Relaxed crystal structures

HfFe3Ag2As4 (R-3m), relaxed in r2SCAN+rVV10:
{"group": "R-3m", "cell": {"a": 3.949, "c": 38.571}, "sites": [["Hf", "3a", 0, 0, 0], ["Fe", "3b", 0, 0, 0.5], ["Fe", "6c", 0, 0, 0.1901], ["Ag", "6c", 0, 0, 0.2596], ["As", "6c", 0, 0, 0.1261], ["As", "6c", 0, 0, 0.3718]]}

HfFe3Ag2As4 (P4/nmm), relaxed in r2SCAN+rVV10:
{"group": "P4/nmm", "origin": 2, "cell": {"a": 3.786, "c": 22.452}, "sites": [["As", "2a", 0.75, 0.25, 0], ["Hf", "2c", 0.25, 0.25, 0.0944], ["As", "2c", 0.25, 0.25, 0.8669], ["Fe", "4f", 0.75, 0.25, 0.2071], ["As", "2c", 0.25, 0.25, 0.2794], ["Ag", "2c", 0.25, 0.25, 0.691], ["Ag", "2c", 0.25, 0.25, 0.3989], ["As", "2c", 0.25, 0.25, 0.5725], ["Fe", "2b", 0.75, 0.25, 0.5]]}

HfFeAs2 (P4/nmm), relaxed in r2SCAN+rVV10:
{"group": "P4/nmm", "origin": 2, "cell": {"a": 3.721, "c": 9.474}, "sites": [["As", "2a", 0.75, 0.25, 0], ["Hf", "2c", 0.25, 0.25, 0.2223], ["As", "2c", 0.25, 0.25, 0.6796], ["Fe", "2b", 0.75, 0.25, 0.5]]}

HfFe3As4 (P-3m1), relaxed in r2SCAN+rVV10:
{"group": "P-3m1", "cell": {"a": 3.691, "c": 10.99}, "sites": [["Hf", "1a", 0, 0, 0], ["As", "2d", "1/3", "2/3", 0.1509], ["Fe", "2c", 0, 0, 0.2715], ["As", "2d", "1/3", "2/3", 0.6131], ["Fe", "1b", 0, 0, 0.5]]}

HfFe3Ag2As4 (P21/m), relaxed in r2SCAN+rVV10:
{"group": "P2_1/m", "cell": {"a": 6.566, "b": 3.689, "c": 28.058, "beta": 95.05}, "sites": [["Fe", "2e", 0.9247, 0.25, 0.0246], ["Fe", "2e", 0.4233, 0.75, 0.0247], ["As", "2e", 0.6108, 0.25, 0.064], ["As", "2e", 0.1089, 0.75, 0.0644], ["Hf", "2e", 0.302, 0.25, 0.1212], ["Hf", "2e", 0.7998, 0.75, 0.1218], ["As", "2e", 0.9938, 0.25, 0.1795], ["As", "2e", 0.4917, 0.75, 0.18], ["Fe", "2e", 0.3358, 0.25, 0.2273], ["Fe", "2e", 0.84, 0.75, 0.2279], ["As", "2e", 0.6774, 0.25, 0.2716], ["As", "2e", 0.1835, 0.75, 0.2741], ["Fe", "2e", 0.3804, 0.25, 0.3169], ["Fe", "2e", 0.8631, 0.75, 0.3166], ["As", "2e", 0.0557, 0.25, 0.3548], ["As", "2e", 0.5675, 0.75, 0.3652], ["Ag", "2e", 0.3585, 0.25, 0.4205], ["Ag", "2e", 0.8365, 0.25, 0.4263], ["Ag", "2e", 0.6129, 0.75, 0.4756], ["Ag", "2e", 0.12, 0.75, 0.4725]]}

HfFe3Ag2As4 (P4mm), relaxed in r2SCAN+rVV10:
{"group": "P4mm", "cell": {"a": 3.749, "c": 92.632}, "sites": [["As", "1b", 0.5, 0.5, 0], ["Hf", "1a", 0, 0, 0.0096], ["As", "2c", 0.5, 0, 0.0327], ["Hf", "1b", 0.5, 0.5, 0.0561], ["As", "1a", 0, 0, 0.0657], ["As", "1b", 0.5, 0.5, 0.0863], ["Hf", "1a", 0, 0, 0.096], ["As", "2c", 0.5, 0, 0.1193], ["Hf", "1b", 0.5, 0.5, 0.1426], ["As", "1a", 0, 0, 0.1522], ["As", "1b", 0.5, 0.5, 0.1731], ["Hf", "1a", 0, 0, 0.1827], ["As", "2c", 0.5, 0, 0.206], ["Hf", "1b", 0.5, 0.5, 0.2293], ["As", "1a", 0, 0, 0.239], ["As", "1b", 0.5, 0.5, 0.2596], ["Hf", "1a", 0, 0, 0.2691], ["As", "2c", 0.5, 0, 0.2926], ["Hf", "1b", 0.5, 0.5, 0.3155], ["As", "1a", 0, 0, 0.3256], ["Fe", "2c", 0.5, 0, 0.3435], ["As", "1b", 0.5, 0.5, 0.3618], ["Fe", "1a", 0, 0, 0.3624], ["Fe", "1b", 0.5, 0.5, 0.3886], ["As", "1a", 0, 0, 0.3891], ["Fe", "2c", 0.5, 0, 0.407], ["As", "1b", 0.5, 0.5, 0.425], ["Fe", "1a", 0, 0, 0.425], ["Fe", "1b", 0.5, 0.5, 0.452], ["As", "1a", 0, 0, 0.4521], ["Fe", "2c", 0.5, 0, 0.47], ["As", "1b", 0.5, 0.5, 0.4879], ["Fe", "1a", 0, 0, 0.4884], ["Fe", "1b", 0.5, 0.5, 0.5147], ["As", "1a", 0, 0, 0.5152], ["Fe", "2c", 0.5, 0, 0.5336], ["As", "1b", 0.5, 0.5, 0.5508], ["Ag", "1a", 0, 0, 0.5585], ["Ag", "1b", 0.5, 0.5, 0.5799], ["As", "1a", 0, 0, 0.5872], ["Fe", "2c", 0.5, 0, 0.6049], ["As", "1b", 0.5, 0.5, 0.6224], ["Ag", "1a", 0, 0, 0.6301], ["Ag", "1b", 0.5, 0.5, 0.6512], ["As", "1a", 0, 0, 0.659], ["Fe", "2c", 0.5, 0, 0.6764], ["As", "1b", 0.5, 0.5, 0.6935], ["Ag", "1a", 0, 0, 0.7044], ["Ag", "1b", 0.5, 0.5, 0.7213], ["Ag", "1a", 0, 0, 0.7348], ["Ag", "1b", 0.5, 0.5, 0.7505], ["Ag", "1a", 0, 0, 0.7645], ["Ag", "1b", 0.5, 0.5, 0.7802], ["Ag", "1a", 0, 0, 0.7936], ["Ag", "1b", 0.5, 0.5, 0.8106], ["As", "1a", 0, 0, 0.8214], ["Fe", "2c", 0.5, 0, 0.8386], ["As", "1b", 0.5, 0.5, 0.856], ["Ag", "1a", 0, 0, 0.8638], ["Ag", "1b", 0.5, 0.5, 0.8848], ["As", "1a", 0, 0, 0.8925], ["Fe", "2c", 0.5, 0, 0.9101], ["As", "1b", 0.5, 0.5, 0.9277], ["Ag", "1a", 0, 0, 0.9353], ["Ag", "1b", 0.5, 0.5, 0.9565], ["As", "1a", 0, 0, 0.9642], ["Fe", "2c", 0.5, 0, 0.9818]]}

HfFe4As4 (P-3m1), relaxed in r2SCAN+rVV10:
{"group": "P-3m1", "cell": {"a": 3.985, "c": 10.681}, "sites": [["Hf", "1b", 0, 0, 0.5], ["As", "2d", "1/3", "2/3", 0.0963], ["Fe", "2d", "1/3", "2/3", 0.867], ["Fe", "2c", 0, 0, 0.229], ["As", "2d", "1/3", "2/3", 0.6416]]}

HfFe3Ag2As4 (Pm), relaxed in r2SCAN+rVV10:
{"group": "Pm", "cell": {"a": 6.523, "b": 3.67, "c": 55.728, "beta": 88.23}, "sites": [["As", "1a", 0.5833, 0, 0.002], ["As", "1b", 0.0267, 0.5, 0.9845], ["Fe", "1a", 0.9484, 0, 0.0104], ["Fe", "1b", 0.3333, 0.5, 0.0068], ["Fe", "1a", 0.2815, 0, 0.0345], ["Fe", "1b", 0.7362, 0.5, 0.0307], ["As", "1a", 0.9337, 0, 0.0532], ["As", "1b", 0.4275, 0.5, 0.0559], ["Fe", "1a", 0.2488, 0, 0.079], ["Fe", "1b", 0.7558, 0.5, 0.0771], ["As", "1a", 0.5756, 0, 0.1018], ["As", "1b", 0.0713, 0.5, 0.1022], ["Hf", "1a", 0.2363, 0, 0.1316], ["Hf", "1b", 0.7351, 0.5, 0.1315], ["As", "1a", 0.8977, 0, 0.1611], ["As", "1b", 0.398, 0.5, 0.1611], ["Fe", "1a", 0.2179, 0, 0.1849], ["Fe", "1b", 0.7183, 0.5, 0.1849], ["As", "1a", 0.5358, 0, 0.2076], ["As", "1b", 0.0359, 0.5, 0.2076], ["Fe", "1a", 0.2048, 0, 0.2299], ["Fe", "1b", 0.7047, 0.5, 0.2298], ["As", "1a", 0.8737, 0, 0.2521], ["As", "1b", 0.3736, 0.5, 0.2521], ["Fe", "1a", 0.1913, 0, 0.2748], ["Fe", "1b", 0.6914, 0.5, 0.2748], ["As", "1a", 0.5116, 0, 0.2986], ["As", "1b", 0.0116, 0.5, 0.2986], ["Hf", "1a", 0.174, 0, 0.3282], ["Hf", "1b", 0.674, 0.5, 0.3282], ["As", "1a", 0.8362, 0, 0.3577], ["As", "1b", 0.3362, 0.5, 0.3577], ["Fe", "1a", 0.1561, 0, 0.3815], ["Fe", "1b", 0.6561, 0.5, 0.3815], ["As", "1a", 0.4741, 0, 0.4042], ["As", "1b", -0.0259, 0.5, 0.4042], ["Fe", "1a", 0.1423, 0, 0.4265], ["Fe", "1b", 0.6424, 0.5, 0.4265], ["As", "1a", 0.8119, 0, 0.4486], ["As", "1b", 0.3119, 0.5, 0.4486], ["Fe", "1a", 0.1305, 0, 0.4715], ["Fe", "1b", 0.6304, 0.5, 0.4715], ["As", "1a", 0.4507, 0, 0.4954], ["As", "1b", -0.0493, 0.5, 0.4954], ["Hf", "1a", 0.1125, 0, 0.5249], ["Hf", "1b", 0.6126, 0.5, 0.5249], ["As", "1a", 0.7739, 0, 0.5545], ["As", "1b", 0.2739, 0.5, 0.5545], ["Fe", "1a", 0.0942, 0, 0.5784], ["Fe", "1b", 0.5941, 0.5, 0.5783], ["As", "1a", 0.4135, 0, 0.6012], ["As", "1b", -0.0869, 0.5, 0.6012], ["Fe", "1a", 0.0829, 0, 0.6234], ["Fe", "1b", 0.5835, 0.5, 0.6234], ["As", "1a", 0.7524, 0, 0.6457], ["As", "1b", 0.2525, 0.5, 0.6454], ["Fe", "1a", 0.0757, 0, 0.6686], ["Fe", "1b", 0.5694, 0.5, 0.6687], ["As", "1a", 0.3935, 0, 0.6924], ["As", "1b", -0.1094, 0.5, 0.6912], ["Hf", "1a", 0.0434, 0, 0.7218], ["Hf", "1b", 0.5625, 0.5, 0.7227], ["As", "1a", 0.7103, 0, 0.7519], ["As", "1b", 0.2174, 0.5, 0.7478], ["Ag", "1a", 0.0684, 0, 0.7783], ["Ag", "1b", 0.395, 0.5, 0.7891], ["Ag", "1a", 0.6879, 0, 0.8013], ["Ag", "1b", -0.0133, 0.5, 0.8153], ["Ag", "1a", 0.288, 0, 0.8262], ["Ag", "1b", 0.5854, 0.5, 0.8389], ["Ag", "1a", -0.1145, 0, 0.852], ["Ag", "1b", 0.1874, 0.5, 0.8644], ["Ag", "1a", 0.4847, 0, 0.8771], ["Ag", "1b", 0.7853, 0.5, 0.8894], ["Ag", "1a", 0.0885, 0, 0.9017], ["Ag", "1b", 0.3815, 0.5, 0.9162], ["Ag", "1a", 0.6805, 0, 0.9264], ["Ag", "1b", -0.019, 0.5, 0.9382], ["Ag", "1a", 0.2788, 0, 0.955], ["Ag", "1b", 0.5954, 0.5, 0.9637]]}

HfFe3Ag2As4 (Pm), relaxed in r2SCAN+rVV10:
{"group": "Pm", "cell": {"a": 6.507, "b": 3.7, "c": 54.884, "beta": 88.02}, "sites": [["As", "1a", 0.5833, 0, 0.002], ["As", "1b", 0.0251, 0.5, 0.9846], ["Fe", "1a", 0.9657, 0, 0.0114], ["Fe", "1b", 0.3366, 0.5, 0.0084], ["Fe", "1a", 0.2755, 0, 0.0349], ["Fe", "1b", 0.741, 0.5, 0.0298], ["As", "1a", 0.9245, 0, 0.055], ["As", "1b", 0.4248, 0.5, 0.0566], ["Fe", "1a", 0.2458, 0, 0.0808], ["Fe", "1b", 0.7526, 0.5, 0.0794], ["As", "1a", 0.5691, 0, 0.1029], ["As", "1b", 0.0713, 0.5, 0.1028], ["Fe", "1a", 0.2372, 0, 0.1261], ["Fe", "1b", 0.7388, 0.5, 0.1251], ["As", "1a", 0.9037, 0, 0.1486], ["As", "1b", 0.4059, 0.5, 0.1485], ["Fe", "1a", 0.2252, 0, 0.1716], ["Fe", "1b", 0.7239, 0.5, 0.1714], ["As", "1a", 0.5448, 0, 0.1942], ["As", "1b", 0.0438, 0.5, 0.1941], ["Fe", "1a", 0.2109, 0, 0.217], ["Fe", "1b", 0.7113, 0.5, 0.2169], ["As", "1a", 0.8781, 0, 0.2398], ["As", "1b", 0.3782, 0.5, 0.2398], ["Fe", "1a", 0.1976, 0, 0.2626], ["Fe", "1b", 0.6976, 0.5, 0.2626], ["As", "1a", 0.5174, 0, 0.2854], ["As", "1b", 0.0173, 0.5, 0.2853], ["Fe", "1a", 0.1845, 0, 0.3081], ["Fe", "1b", 0.6843, 0.5, 0.3081], ["As", "1a", 0.8517, 0, 0.3309], ["As", "1b", 0.3517, 0.5, 0.331], ["Fe", "1a", 0.1715, 0, 0.3537], ["Fe", "1b", 0.6716, 0.5, 0.3537], ["As", "1a", 0.4914, 0, 0.3765], ["As", "1b", 0.9914, 0.5, 0.3765], ["Fe", "1a", 0.1585, 0, 0.3992], ["Fe", "1b", 0.6587, 0.5, 0.3992], ["As", "1a", 0.8254, 0, 0.422], ["As", "1b", 0.3255, 0.5, 0.422], ["Fe", "1a", 0.1452, 0, 0.4451], ["Fe", "1b", 0.6452, 0.5, 0.4451], ["As", "1a", 0.4652, 0, 0.4673], ["As", "1b", 0.9652, 0.5, 0.4673], ["Fe", "1a", 0.1328, 0, 0.4902], ["Fe", "1b", 0.6328, 0.5, 0.4902], ["As", "1a", 0.7975, 0, 0.5141], ["As", "1b", 0.2974, 0.5, 0.5141], ["Hf", "1a", 0.1196, 0, 0.5441], ["Hf", "1b", 0.6193, 0.5, 0.5441], ["As", "1a", 0.4431, 0, 0.5726], ["As", "1b", 0.943, 0.5, 0.5725], ["Hf", "1a", 0.7672, 0, 0.6004], ["Hf", "1b", 0.2658, 0.5, 0.6004], ["As", "1a", 0.0894, 0, 0.6313], ["As", "1b", 0.5892, 0.5, 0.631], ["Hf", "1a", 0.7453, 0, 0.6618], ["Hf", "1b", 0.2523, 0.5, 0.6619], ["As", "1a", 0.4084, 0, 0.6907], ["As", "1b", 0.9091, 0.5, 0.6894], ["Hf", "1a", 0.0593, 0, 0.7189], ["Hf", "1b", 0.5777, 0.5, 0.7198], ["As", "1a", 0.7229, 0, 0.7495], ["As", "1b", 0.2311, 0.5, 0.7459], ["Ag", "1a", 0.0749, 0, 0.7762], ["Ag", "1b", 0.3977, 0.5, 0.7881], ["Ag", "1a", 0.6916, 0, 0.7997], ["Ag", "1b", 0.988, 0.5, 0.8137], ["Ag", "1a", 0.2877, 0, 0.8252], ["Ag", "1b", 0.5848, 0.5, 0.8378], ["Ag", "1a", 0.8844, 0, 0.8508], ["Ag", "1b", 0.1841, 0.5, 0.8636], ["Ag", "1a", 0.4804, 0, 0.8763], ["Ag", "1b", 0.7791, 0.5, 0.8886], ["Ag", "1a", 0.0808, 0, 0.9011], ["Ag", "1b", 0.3735, 0.5, 0.9155], ["Ag", "1a", 0.6714, 0, 0.926], ["Ag", "1b", 0.9706, 0.5, 0.9379], ["Ag", "1a", 0.269, 0, 0.9546], ["Ag", "1b", 0.5842, 0.5, 0.9639]]}

HfFe3Ag2As4 (P21/m), relaxed in r2SCAN+rVV10:
{"group": "P2_1/m", "cell": {"a": 6.58, "b": 3.689, "c": 55.018, "beta": 89.14}, "sites": [["Fe", "2e", 0.9128, 0.25, 0.0125], ["Fe", "2e", 0.4129, 0.75, 0.0125], ["As", "2e", 0.5817, 0.25, 0.0326], ["As", "2e", 0.0817, 0.75, 0.0326], ["Hf", "2e", 0.248, 0.25, 0.0617], ["Hf", "2e", 0.748, 0.75, 0.0617], ["As", "2e", 0.9144, 0.25, 0.0912], ["As", "2e", 0.4144, 0.75, 0.0912], ["Fe", "2e", 0.238, 0.25, 0.1154], ["Fe", "2e", 0.738, 0.75, 0.1154], ["As", "2e", 0.5593, 0.25, 0.1384], ["As", "2e", 0.0594, 0.75, 0.1383], ["Fe", "2e", 0.2323, 0.25, 0.1605], ["Fe", "2e", 0.7325, 0.75, 0.1605], ["As", "2e", 0.9044, 0.25, 0.1837], ["As", "2e", 0.4045, 0.75, 0.1837], ["Fe", "2e", 0.2274, 0.25, 0.2061], ["Fe", "2e", 0.7273, 0.75, 0.2061], ["As", "2e", 0.5502, 0.25, 0.2284], ["As", "2e", 0.0498, 0.75, 0.2284], ["Fe", "2e", 0.2221, 0.25, 0.2515], ["Fe", "2e", 0.7225, 0.75, 0.2516], ["As", "2e", 0.8958, 0.25, 0.2738], ["As", "2e", 0.3958, 0.75, 0.2735], ["Fe", "2e", 0.2207, 0.25, 0.2969], ["Fe", "2e", 0.7144, 0.75, 0.297], ["As", "2e", 0.5417, 0.25, 0.321], ["As", "2e", 0.0385, 0.75, 0.3198], ["Hf", "2e", 0.1965, 0.25, 0.3506], ["Hf", "2e", 0.7157, 0.75, 0.3515], ["As", "2e", 0.8682, 0.25, 0.3808], ["As", "2e", 0.374, 0.75, 0.3767], ["Ag", "2e", 0.2287, 0.25, 0.4075], ["Ag", "2e", 0.5563, 0.75, 0.4184], ["Ag", "2e", 0.8505, 0.25, 0.4304], ["Ag", "2e", 0.1489, 0.75, 0.4446], ["Ag", "2e", 0.4505, 0.25, 0.4555], ["Ag", "2e", 0.7485, 0.75, 0.4681], ["Ag", "2e", 0.05, 0.25, 0.4813], ["Ag", "2e", 0.3503, 0.75, 0.494]]}

HfFe3Ag2As4 (Pm), relaxed in r2SCAN+rVV10:
{"group": "Pm", "cell": {"a": 6.591, "b": 3.637, "c": 27.86, "beta": 84.67}, "sites": [["Hf", "1a", 0.25, 0, 0], ["Hf", "1b", 0.8376, 0.5, -0.0058], ["As", "1a", 0.5979, 0, 0.046], ["As", "1b", 0.0885, 0.5, 0.0609], ["Fe", "1a", 0.2576, 0, 0.104], ["Fe", "1b", 0.7393, 0.5, 0.1022], ["As", "1a", 0.904, 0, 0.1477], ["As", "1b", 0.4088, 0.5, 0.1489], ["Fe", "1a", 0.2111, 0, 0.1934], ["Fe", "1b", 0.7128, 0.5, 0.1931], ["As", "1a", 0.5176, 0, 0.2385], ["As", "1b", 0.0156, 0.5, 0.2385], ["Fe", "1a", 0.1754, 0, 0.2837], ["Fe", "1b", 0.6747, 0.5, 0.2839], ["As", "1a", 0.8346, 0, 0.3285], ["As", "1b", 0.3342, 0.5, 0.3286], ["Fe", "1a", 0.1399, 0, 0.3731], ["Fe", "1b", 0.6399, 0.5, 0.3732], ["As", "1a", 0.4457, 0, 0.4181], ["As", "1b", 0.946, 0.5, 0.4182], ["Fe", "1a", 0.106, 0, 0.464], ["Fe", "1b", 0.6052, 0.5, 0.4638], ["As", "1a", 0.7672, 0, 0.5072], ["As", "1b", 0.2669, 0.5, 0.5078], ["Fe", "1a", 0.068, 0, 0.5541], ["Fe", "1b", 0.5755, 0.5, 0.5538], ["As", "1a", 0.3756, 0, 0.5994], ["As", "1b", 0.8786, 0.5, 0.602], ["Hf", "1a", 0.0349, 0, 0.663], ["Hf", "1b", 0.5132, 0.5, 0.6607], ["As", "1a", 0.677, 0, 0.7124], ["As", "1b", 0.1689, 0.5, 0.7221], ["Ag", "1a", -0.1348, 0, 0.7909], ["Ag", "1b", 0.5212, 0.5, 0.7737], ["Ag", "1a", 0.4309, 0, 0.8467], ["Ag", "1b", 1.1358, 0.5, 0.8245], ["Ag", "1a", 0.0118, 0, 0.9061], ["Ag", "1b", 0.7359, 0.5, 0.8658], ["Ag", "1a", 0.6108, 0, 0.9384], ["Ag", "1b", 0.3106, 0.5, 0.9204]]}

HfFe3Ag2As4 (P21/c), relaxed in r2SCAN+rVV10:
{"group": "P2_1/c", "cell": {"a": 40.36, "b": 5.789, "c": 5.363, "beta": 92.36}, "sites": [["Hf", "4e", 0.1516, 0.0002, 0.1823], ["Hf", "4e", 0.207, 0.5012, 0.1956], ["Fe", "4e", 0.2629, 0.229, 0.4324], ["Fe", "4e", 0.3119, 0.697, 0.9464], ["Fe", "4e", 0.353, 0.1963, 0.4466], ["Fe", "4e", 0.3949, 0.6995, 0.9747], ["Fe", "4e", 0.437, 0.2, 0.4743], ["Fe", "4e", 0.479, 0.6996, 0.9999], ["Ag", "4e", 0.028, 0.1203, 0.6009], ["Ag", "4e", 0.0286, 0.6215, 0.5934], ["Ag", "4e", 0.0848, 0.1393, 0.9418], ["Ag", "4e", 0.0852, 0.6384, 0.9068], ["As", "4e", 0.1401, 0.5025, 0.1792], ["As", "4e", 0.2169, 0.013, 0.1979], ["As", "4e", 0.2699, 0.5987, 0.2177], ["As", "4e", 0.3096, 0.082, 0.1411], ["As", "4e", 0.3529, 0.5777, 0.2576], ["As", "4e", 0.3951, 0.0791, 0.1671], ["As", "4e", 0.4371, 0.5792, 0.2805], ["As", "4e", 0.479, 0.0791, 0.1933]]}
